Relaxed point defects in HfZrO4 (P-4m2)

Each is one defect in a periodic cell, named by the atoms that it adds and removes. Nearby atoms may have rearranged, and its site needn't be the most stable one. Unless it was free, the lattice is the bulk crystal's, which may come from another functional.

One interstitial Li atom (Hf24LiO96Zr24, atomic moments summing to 0.7 μB), relaxed in r2SCAN:
145
Lattice="0 -7.1778 -10.4308 7.1778 10.7667 0 7.1778 -10.7667 0" pbc="T T T"
Hf 7.211 -7.209 -10.418
O 7.165 -16.108 -9.493
O 10.843 -8.959 -9.451
O 3.608 -1.825 -9.457
O 7.15 1.746 -9.504
O 7.18 -12.543 -9.438
O 7.183 -8.992 -9.407
O 3.5 -8.949 -9.44
O 3.523 -5.432 -9.422
O 7.181 -5.413 -9.414
O 10.827 -5.419 -9.431
O 7.172 -1.822 -9.427
O 10.75 -1.799 -9.448
O 9.028 -10.757 -8.894
O 5.325 -10.749 -8.883
O 5.378 -7.204 -8.906
O 8.979 -7.198 -8.905
O 1.803 -3.567 -8.898
O 5.356 -3.649 -8.878
O 8.993 -3.633 -8.868
O 12.535 -3.556 -8.892
O 5.356 -0.066 -8.913
O 8.965 -0.052 -8.897
O 1.588 -7.193 -8.772
O 12.724 -7.188 -8.778
Zr 8.959 -12.54 -7.857
Zr 1.843 -5.32 -7.852
Zr 12.496 -5.314 -7.853
Zr 5.368 -1.854 -7.866
Zr 5.311 1.691 -7.873
Zr 9.047 1.704 -7.856
Zr 5.382 -12.532 -7.847
Zr 5.405 -8.98 -7.826
Zr 8.943 -8.985 -7.831
Zr 5.389 -5.425 -7.833
Zr 8.946 -5.415 -7.824
Zr 8.974 -1.843 -7.849
Li 7.159 3.551 -7.78
O 7.174 1.851 -6.886
O 7.172 5.229 -6.882
O 7.176 -12.65 -6.822
O 3.621 -9.031 -6.799
O 7.174 -8.959 -6.792
O 10.729 -9.015 -6.813
O 3.607 -5.411 -6.791
O 7.164 -5.392 -6.792
O 10.737 -5.391 -6.799
O 3.576 -1.804 -6.821
O 7.168 -1.804 -6.802
O 10.768 -1.816 -6.81
O 5.416 -10.799 -6.253
O 8.923 -10.789 -6.268
O 5.378 -7.19 -6.253
O 8.964 -7.173 -6.257
O 1.784 -3.666 -6.261
O 12.564 -3.663 -6.259
O 5.372 -3.585 -6.253
O 5.385 0.021 -6.301
O 8.969 0.011 -6.271
O 8.959 -3.592 -6.241
O 8.982 3.547 -6.181
O 5.368 3.553 -6.192
Hf 7.173 -0.006 -5.298
Hf 7.169 -14.324 -5.223
Hf 7.181 -10.74 -5.197
Hf 10.764 -7.17 -5.237
Hf 3.586 -7.146 -5.225
Hf 7.173 -7.149 -5.206
Hf 3.573 -3.571 -5.229
Hf 7.156 -3.556 -5.228
Hf 10.764 -3.594 -5.231
Hf 3.574 0.018 -5.238
Hf 10.785 0.018 -5.214
Hf 7.169 3.592 -5.141
O 3.479 -1.801 -4.259
O 7.15 -12.552 -4.24
O 7.138 -8.951 -4.228
O 3.576 -5.362 -4.207
O 10.77 -5.394 -4.212
O 7.173 -5.339 -4.229
O 10.819 -1.81 -4.245
O 7.197 -1.739 -4.214
O 7.198 1.732 -4.223
O 3.497 1.832 -4.239
O 10.802 1.835 -4.226
O 7.183 5.403 -4.237
O 5.178 0.002 -3.779
O 5.402 -7.128 -3.658
O 8.91 -7.149 -3.665
O 1.762 -3.577 -3.665
O 8.987 -3.563 -3.672
O 12.576 -3.598 -3.678
O 5.402 -3.533 -3.682
O 1.751 0.023 -3.662
O 9.12 0 -3.708
O 12.538 0.021 -3.657
O 5.455 3.57 -3.637
O 8.932 3.594 -3.626
Zr 5.39 -8.937 -2.631
Zr 9.016 -8.949 -2.624
Zr 8.994 -5.355 -2.627
Zr 5.398 -5.32 -2.635
Zr 1.834 -1.782 -2.628
Zr 8.979 -1.764 -2.64
Zr 12.567 -1.8 -2.644
Zr 5.468 -1.704 -2.63
Zr 5.476 1.714 -2.63
Zr 8.973 1.77 -2.641
Zr 5.403 5.364 -2.626
Zr 8.988 5.397 -2.616
O 7.194 -8.958 -1.62
O 10.789 -5.352 -1.601
O 3.608 -5.306 -1.588
O 7.192 -5.346 -1.598
O 10.762 -1.751 -1.599
O 3.629 -1.717 -1.6
O 3.631 1.79 -1.577
O 10.755 1.833 -1.584
O 7.194 5.434 -1.591
O 7.185 9.068 -1.637
O 7.231 -1.882 -1.525
O 7.23 1.956 -1.533
O 8.96 0.023 -1.058
O 5.402 7.228 -1.056
O 5.393 -7.155 -1.041
O 8.996 -7.161 -1.048
O 5.394 -3.581 -1.025
O 9.012 -3.612 -1.03
O 1.825 0.028 -1.002
O 5.446 0.02 -1.05
O 12.545 0.048 -1.008
O 5.393 3.66 -1.004
O 9.01 3.683 -1.001
O 8.984 7.247 -1.046
Hf 7.185 -10.777 -0.069
Hf 7.206 -3.591 -0.06
Hf 3.638 -0.017 -0.076
Hf 10.755 -0.012 -0.057
Hf 7.195 -7.172 -0.043
Hf 3.603 -3.606 -0.034
Hf 10.8 -3.619 -0.031
Hf 3.608 3.554 -0.032
Hf 7.202 3.557 -0.031
Hf 10.791 3.574 -0.017
Hf 7.192 7.141 -0.034

One interstitial Co atom (CoHf10O40Zr10, charge +3), loosely relaxed in r2SCAN:
61
Lattice="3.5889 7.1778 -5.2154 3.5889 7.1778 5.2154 7.1778 -3.5889 -5.2154" pbc="T T T"
O 9.18 3.634 -8.855
Zr 9.003 1.846 -7.822
Zr 8.863 5.384 -7.736
O 10.726 5.318 -6.954
O 7.222 1.754 -6.645
O 7.137 5.409 -6.642
O 8.913 3.597 -6.255
O 8.936 7.229 -6.256
O 8.968 0.049 -6.113
Hf 10.726 3.606 -5.308
Hf 10.775 7.327 -5.25
Hf 7.127 0.174 -5.124
Hf 7.172 3.59 -5.135
Hf 7.237 7 -5.121
O 7.576 -1.798 -4.538
O 6.789 8.972 -4.54
O 10.73 5.433 -4.368
O 3.587 5.287 -4.099
O 10.77 9.079 -4.092
O 7.124 1.86 -4.045
O 7.242 5.313 -4.041
O 12.498 7.284 -3.765
O 5.464 -0.067 -3.669
O 9.013 3.603 -3.655
O 8.896 7.241 -3.667
O 8.978 0.098 -3.598
O 5.353 3.575 -3.648
O 5.404 7.085 -3.58
Zr 5.329 1.788 -2.599
Zr 8.969 1.831 -2.576
Zr 5.376 5.354 -2.572
Zr 9.02 5.387 -2.59
Zr 5.386 8.971 -2.637
Zr 9.08 8.969 -2.518
O 3.336 1.777 -1.777
O 11.024 5.319 -1.777
O 7.22 9.003 -1.734
O 7.162 1.813 -1.48
O 3.575 5.396 -1.461
O 7.183 5.356 -1.478
O 7.176 12.541 -1.465
O 5.337 3.527 -1.02
O 8.994 3.635 -1.022
O 9.023 7.098 -1.039
O 5.398 7.209 -1.019
O 5.364 10.718 -1.035
O 9.023 10.752 -1.035
O 1.799 -0.094 -0.868
Co 1.797 1.776 -0.621
Hf 7.163 3.586 -0.068
Hf 7.205 10.759 -0.086
Hf 7.171 7.026 -0.031
Hf 3.618 3.781 0.091
Hf 7.129 14.173 0.075
O 7.225 8.927 0.849
O 7.181 5.268 1.124
O 3.611 5.493 1.121
O 5.483 7.074 1.473
O 5.181 3.539 1.577
Zr 5.384 8.974 2.059
Zr 5.35 5.334 2.619

One interstitial Co atom (CoHf10O40Zr10, charge -1), loosely relaxed in r2SCAN:
61
Lattice="3.5889 7.1778 -5.2154 3.5889 7.1778 5.2154 7.1778 -3.5889 -5.2154" pbc="T T T"
O 8.981 3.629 -8.855
Co 10.807 4.025 -8.203
Zr 9.079 1.867 -7.821
Zr 8.887 5.512 -7.788
O 10.796 5.494 -6.871
O 7.227 1.777 -6.762
O 7.145 5.337 -6.709
O 8.959 3.566 -6.208
O 8.941 7.147 -6.196
Hf 7.19 0.089 -5.2
Hf 7.187 3.662 -5.181
Hf 7.168 7.238 -5.197
Hf 10.816 7.211 -5.229
O 7.106 -1.75 -4.412
O 3.616 5.367 -4.257
O 10.833 5.378 -4.311
O 7.197 1.847 -4.18
O 10.768 9.014 -4.206
O 7.176 5.452 -4.15
O 7.241 8.987 -4.13
O 5.372 0.085 -3.659
O 8.924 3.635 -3.664
O 5.405 3.621 -3.612
O 9.054 7.19 -3.639
O 12.533 7.214 -3.65
O 5.436 7.259 -3.64
O 8.994 10.808 -3.607
Zr 5.386 1.859 -2.554
Zr 8.958 1.853 -2.647
Zr 8.899 5.414 -2.604
Zr 5.311 5.5 -2.601
Zr 9.072 8.989 -2.606
Zr 5.557 9.086 -2.532
O 10.732 5.163 -1.746
O 7.202 1.594 -1.605
O 3.586 1.769 -1.53
O 3.606 5.033 -1.509
O 7.147 5.396 -1.498
O 7.307 8.899 -1.479
O 8.867 3.512 -1.06
O 1.831 -0.025 -1.028
O 1.744 3.432 -1.001
O 9.031 7.105 -1.023
O 5.447 7.189 -0.984
O 5.487 10.732 -1.002
O 8.987 10.76 -0.991
O 5.443 3.426 -0.942
Hf 10.725 3.592 -0.187
Hf 3.613 7.206 -0.098
Hf 3.569 3.594 0.01
Hf 7.234 7.21 0.026
Hf 7.237 10.757 0.045
Hf 7.163 3.651 0.057
O 3.6 5.431 0.987
O 7.208 5.418 1.078
O 7.175 9.008 1.072
O 1.828 3.628 1.537
O 5.458 7.189 1.566
Zr 5.384 5.442 2.612
Zr 5.383 9.006 2.579
O 3.586 5.432 3.598

One interstitial Co atom (CoHf10O40Zr10, atomic moments summing to 1.1 μB), loosely relaxed in r2SCAN:
61
Lattice="3.5889 7.1778 -5.2154 3.5889 7.1778 5.2154 7.1778 -3.5889 -5.2154" pbc="T T T"
Co 10.807 3.719 -8.394
Zr 9.007 1.848 -7.758
Zr 8.903 5.497 -7.806
O 10.799 5.257 -6.963
O 7.181 1.82 -6.719
O 7.176 5.318 -6.73
O 8.906 -0.102 -6.233
O 8.998 3.533 -6.178
O 8.982 7.097 -6.215
Hf 7.173 0.085 -5.174
Hf 7.188 3.635 -5.23
Hf 7.209 7.212 -5.152
Hf 10.802 7.273 -5.227
O 7.104 -1.789 -4.398
O 10.84 5.446 -4.336
O 7.201 1.865 -4.154
O 7.23 5.384 -4.157
O 3.612 5.534 -4.204
O 7.249 9.019 -4.153
O 10.755 8.995 -4.177
O 8.967 0.014 -3.674
O 5.39 0.08 -3.658
O 5.337 3.632 -3.631
O 9.038 3.62 -3.648
O 5.602 7.227 -3.566
O 8.992 7.207 -3.65
O 9.042 10.805 -3.612
O 12.406 10.819 -3.581
Zr 8.95 1.831 -2.642
Zr 5.388 1.868 -2.573
Zr 8.901 5.422 -2.629
Zr 9.028 9 -2.601
Zr 5.543 9.054 -2.555
Zr 5.368 5.428 -2.527
O 10.757 5.21 -1.776
O 7.184 1.629 -1.585
O 3.609 1.792 -1.532
O 3.592 5.094 -1.5
O 7.187 5.411 -1.483
O 7.267 8.908 -1.505
O 8.857 3.525 -1.065
O 1.878 -0.032 -1.023
O 5.448 3.51 -0.974
O 5.407 7.145 -0.953
O 9.028 7.129 -1.026
O 5.441 10.713 -1.015
O 8.956 10.794 -0.985
Hf 10.746 3.641 -0.349
Hf 3.568 3.608 -0.012
Hf 3.613 7.214 0.028
Hf 7.218 7.235 0.001
Hf 7.164 3.674 0.098
Hf 7.202 10.858 0.08
O 3.612 5.384 1.029
O 7.161 9.02 1.043
O 7.173 5.472 1.079
O 5.375 7.209 1.589
O 5.437 10.842 1.55
Zr 5.401 5.424 2.614
Zr 5.431 9.036 2.556
O 3.577 5.404 3.631

One interstitial Co atom (CoHf10O40Zr10, charge +2, atomic moments summing to 2.9 μB), loosely relaxed in r2SCAN:
61
Lattice="3.5889 7.1778 -5.2154 3.5889 7.1778 5.2154 7.1778 -3.5889 -5.2154" pbc="T T T"
O 9.059 3.577 -8.892
Zr 8.986 1.801 -7.807
Zr 8.953 5.382 -7.843
O 10.735 5.315 -6.824
O 7.199 5.425 -6.758
O 8.935 3.551 -6.267
O 9.021 7.176 -6.292
Hf 10.737 3.621 -5.267
Hf 7.056 0.113 -5.231
Hf 7.179 3.588 -5.194
Hf 7.308 7.06 -5.237
Hf 10.798 7.247 -5.228
Hf 14.26 10.612 -5.187
O 7.271 -1.786 -4.314
O 10.776 5.402 -4.258
O 7.086 8.959 -4.312
O 7.179 1.82 -4.16
O 7.177 5.354 -4.16
O 10.751 9.017 -4.172
O 3.585 5.31 -4.147
O 5.419 -0.013 -3.704
O 5.373 3.572 -3.674
O 8.981 3.602 -3.675
O 8.939 7.186 -3.704
O 12.523 7.218 -3.701
O 5.347 7.174 -3.639
Zr 5.36 1.795 -2.603
Zr 8.962 1.794 -2.633
Zr 5.391 5.382 -2.634
Zr 8.994 5.377 -2.602
Zr 8.995 8.969 -2.626
Zr 5.385 8.97 -2.534
O 3.516 1.729 -1.631
O 10.841 5.405 -1.633
O 7.213 9.021 -1.605
O 7.181 1.791 -1.548
O 3.6 5.375 -1.517
O 7.171 5.375 -1.548
O 10.751 8.916 -1.543
O 7.162 12.557 -1.518
O 5.387 3.555 -1.052
O 8.961 3.608 -1.054
O 8.934 7.16 -1.075
O 9.012 10.795 -1.052
O 1.782 -0.039 -0.966
O 1.809 3.595 -0.973
O 5.39 7.203 -1.031
O 5.38 10.729 -1.031
Co 1.796 1.78 -0.174
Hf 7.174 3.588 -0.047
Hf 3.68 3.741 0.036
Hf 7.152 7.109 -0.014
Hf 7.212 10.732 -0.05
O 7.195 5.336 1.042
O 7.173 8.951 0.96
O 3.595 5.454 1.07
O 5.297 3.596 1.541
O 5.423 7.135 1.515
O 1.829 3.591 1.574
Zr 5.384 8.972 2.364
Zr 5.371 5.377 2.628

One interstitial Co atom (CoHf10O40Zr10, charge +4, atomic moments summing to 1 μB), loosely relaxed in r2SCAN:
61
Lattice="3.5889 7.1778 -5.2154 3.5889 7.1778 5.2154 7.1778 -3.5889 -5.2154" pbc="T T T"
O 9.189 3.666 -8.876
Zr 8.999 1.883 -7.859
Zr 8.845 5.404 -7.715
O 10.721 5.329 -6.961
O 7.252 1.72 -6.619
O 7.106 5.448 -6.618
O 8.896 3.618 -6.279
O 8.947 7.232 -6.262
Hf 10.708 3.607 -5.309
Hf 10.795 7.337 -5.248
Hf 7.084 0.188 -5.103
Hf 7.174 3.59 -5.13
Hf 7.286 6.987 -5.103
O 7.601 -1.797 -4.543
O 6.762 8.969 -4.544
O 10.738 5.434 -4.372
O 3.569 5.292 -4.097
O 10.777 9.092 -4.079
O 7.113 1.871 -4.025
O 7.25 5.303 -4.023
O 12.486 7.292 -3.753
O 5.465 -0.066 -3.677
O 5.333 3.582 -3.671
O 9.026 3.595 -3.674
O 8.898 7.239 -3.676
O 8.974 0.103 -3.602
O 5.402 7.078 -3.58
Zr 5.339 1.801 -2.592
Zr 8.985 1.826 -2.573
Zr 5.363 5.355 -2.569
Zr 9.008 5.372 -2.587
Zr 5.386 8.97 -2.619
Zr 9.099 8.948 -2.498
O 3.329 1.793 -1.775
O 11.03 5.303 -1.776
O 7.228 8.995 -1.743
O 7.172 1.814 -1.473
O 3.543 5.372 -1.452
O 7.175 5.355 -1.47
O 7.213 12.569 -1.456
O 9.042 10.732 -1.063
O 5.342 3.522 -1.04
O 8.99 3.642 -1.04
O 9.015 7.096 -1.046
O 5.382 7.203 -1.016
O 5.385 10.728 -1.033
O 1.778 3.553 -0.876
O 1.811 -0.002 -0.834
Co 1.797 1.775 -0.592
Hf 7.163 3.586 -0.079
Hf 7.23 10.757 -0.087
Hf 7.155 7.017 -0.029
Hf 3.646 3.789 0.082
Hf 7.098 14.163 0.071
O 7.216 8.924 0.843
O 7.172 5.256 1.137
O 3.621 5.484 1.121
O 5.485 7.063 1.481
O 5.169 3.508 1.552
Zr 5.386 8.973 2.03
Zr 5.357 5.293 2.576

One interstitial Co atom (CoHf24O96Zr24, charge +1, atomic moments summing to 2 μB), relaxed in r2SCAN:
145
Lattice="0 -7.1778 -10.4308 7.1778 10.7667 0 7.1778 -10.7667 0" pbc="T T T"
Hf 7.174 -14.388 -10.407
Hf 7.176 -10.791 -10.406
Hf 3.619 -7.174 -10.374
Hf 7.175 -7.177 -10.429
Hf 10.731 -7.175 -10.373
Hf 7.174 -3.564 -10.405
Hf 7.176 0.034 -10.402
O 7.177 -16.26 -9.509
O 7.18 1.907 -9.509
O 7.176 -12.593 -9.416
O 3.629 -9.007 -9.394
O 7.178 -8.966 -9.411
O 10.722 -9.009 -9.393
O 7.175 -5.386 -9.405
O 3.631 -5.347 -9.389
O 10.721 -5.349 -9.388
O 3.59 -1.791 -9.399
O 7.179 -1.765 -9.413
O 10.763 -1.791 -9.403
O 5.429 -10.783 -8.856
O 8.925 -10.784 -8.856
O 5.38 -7.176 -8.853
O 8.973 -7.176 -8.853
O 1.776 -3.598 -8.866
O 12.575 -3.599 -8.865
O 5.407 0.012 -8.856
O 8.95 0.011 -8.856
O 2.004 -7.177 -8.752
O 12.352 -7.179 -8.754
O 5.421 -3.57 -8.835
O 8.932 -3.571 -8.834
Co 7.177 3.591 -8.256
Zr 5.386 -12.558 -7.817
Zr 8.966 -12.558 -7.818
Zr 5.412 -8.983 -7.831
Zr 8.935 -8.983 -7.832
Zr 5.414 -5.374 -7.824
Zr 8.939 -5.374 -7.824
Zr 1.91 -5.327 -7.773
Zr 12.443 -5.328 -7.773
Zr 5.384 -1.793 -7.806
Zr 8.962 -1.793 -7.806
Zr 5.264 1.743 -7.766
Zr 9.087 1.743 -7.769
O 7.176 1.949 -6.895
O 7.177 5.238 -6.897
O 7.175 -12.647 -6.79
O 7.174 -9.009 -6.781
O 7.174 -5.355 -6.757
O 3.589 -1.788 -6.77
O 10.762 -1.799 -6.772
O 7.174 -1.724 -6.762
O 3.659 -9.015 -6.73
O 10.69 -9.015 -6.731
O 3.66 -5.352 -6.728
O 10.693 -5.355 -6.728
O 5.399 -10.826 -6.233
O 8.949 -10.824 -6.233
O 5.402 -7.181 -6.23
O 8.946 -7.181 -6.23
O 1.798 -3.652 -6.221
O 12.554 -3.658 -6.219
O 5.398 -3.539 -6.208
O 8.947 -3.542 -6.208
O 5.382 0.067 -6.206
O 8.968 0.06 -6.206
O 5.32 3.585 -6.144
O 9.03 3.587 -6.144
Hf 7.175 -14.32 -5.202
Hf 7.174 -10.753 -5.204
Hf 3.628 -7.172 -5.175
Hf 7.174 -7.171 -5.201
Hf 10.72 -7.17 -5.176
Hf 3.605 -3.601 -5.19
Hf 7.172 -3.602 -5.193
Hf 10.743 -3.6 -5.193
Hf 3.555 0 -5.204
Hf 7.175 -0.049 -5.176
Hf 10.793 -0.001 -5.201
Hf 7.175 3.584 -5.205
O 7.176 -12.559 -4.222
O 7.171 -8.962 -4.227
O 3.582 -5.385 -4.169
O 7.174 -5.381 -4.176
O 10.766 -5.385 -4.168
O 3.573 -1.794 -4.188
O 7.175 -1.813 -4.172
O 10.775 -1.796 -4.188
O 3.581 1.791 -4.168
O 7.175 1.776 -4.234
O 10.77 1.79 -4.168
O 7.176 5.395 -4.233
O 1.8 0.004 -3.663
O 12.548 0.003 -3.662
O 5.371 -7.168 -3.64
O 8.977 -7.169 -3.641
O 1.793 -3.591 -3.648
O 5.365 -3.592 -3.632
O 8.983 -3.593 -3.632
O 12.559 -3.591 -3.648
O 5.391 -0.015 -3.629
O 8.963 -0.014 -3.628
O 5.407 3.584 -3.597
O 8.946 3.584 -3.598
Zr 5.325 -8.963 -2.622
Zr 9.024 -8.961 -2.622
Zr 5.383 -5.377 -2.582
Zr 8.969 -5.376 -2.582
Zr 1.845 -1.806 -2.63
Zr 5.389 -1.799 -2.583
Zr 8.963 -1.8 -2.584
Zr 12.51 -1.808 -2.63
Zr 5.392 1.787 -2.597
Zr 8.96 1.788 -2.596
Zr 5.391 5.378 -2.599
Zr 8.96 5.378 -2.599
O 7.175 -9.031 -1.655
O 7.176 9.041 -1.658
O 3.608 -1.837 -1.55
O 10.745 -1.839 -1.551
O 7.175 1.785 -1.559
O 7.175 5.404 -1.564
O 3.58 -5.382 -1.548
O 7.175 -5.404 -1.55
O 10.77 -5.385 -1.547
O 7.176 -1.805 -1.548
O 3.614 1.832 -1.544
O 10.735 1.829 -1.542
O 5.388 -7.206 -1.01
O 8.96 -7.207 -1.011
O 5.389 -3.618 -1.002
O 8.963 -3.619 -1.002
O 1.879 0.003 -1.046
O 5.381 -0.01 -0.998
O 8.97 -0.01 -0.997
O 12.472 0.007 -1.047
O 5.393 3.613 -0.984
O 8.956 3.613 -0.984
O 5.396 7.211 -1.008
O 8.956 7.213 -1.008
Hf 7.175 -10.767 -0.325
Hf 3.584 -3.6 -0.016
Hf 10.768 -3.6 -0.015
Hf 3.589 3.602 -0.01
Hf 10.76 3.603 -0.009
